Relaxed surfaces of ZnMnPd (P4/mmm)

Miller indices refer to the conventional cell with roughly a = 3.0 Å, c = 9.4 Å. A slab's termination, or an adsorbate's site, needn't be the most stable one. Unless it was free, the lattice is the bulk crystal's, which may come from another functional.

A (001) slab (4 Mn, 4 Pd and 4 Zn atoms), relaxed in r2SCAN with the first 4 atoms held:
12
Lattice="4.0874 0 0 0 4.0874 0 0 0 22.8651" pbc="T T F"
Pd 2.044 0 10.655
Pd 0 2.044 10.655
Zn 0 0 12.309
Zn 2.044 2.044 12.309
Zn 2.044 0 7.156
Zn 0 2.044 7.156
Mn 0 0 8.904
Mn 2.044 2.044 8.904
Pd 2.044 0 14.013
Pd 0 2.044 14.013
Mn 0 0 15.749
Mn 2.044 2.044 15.749
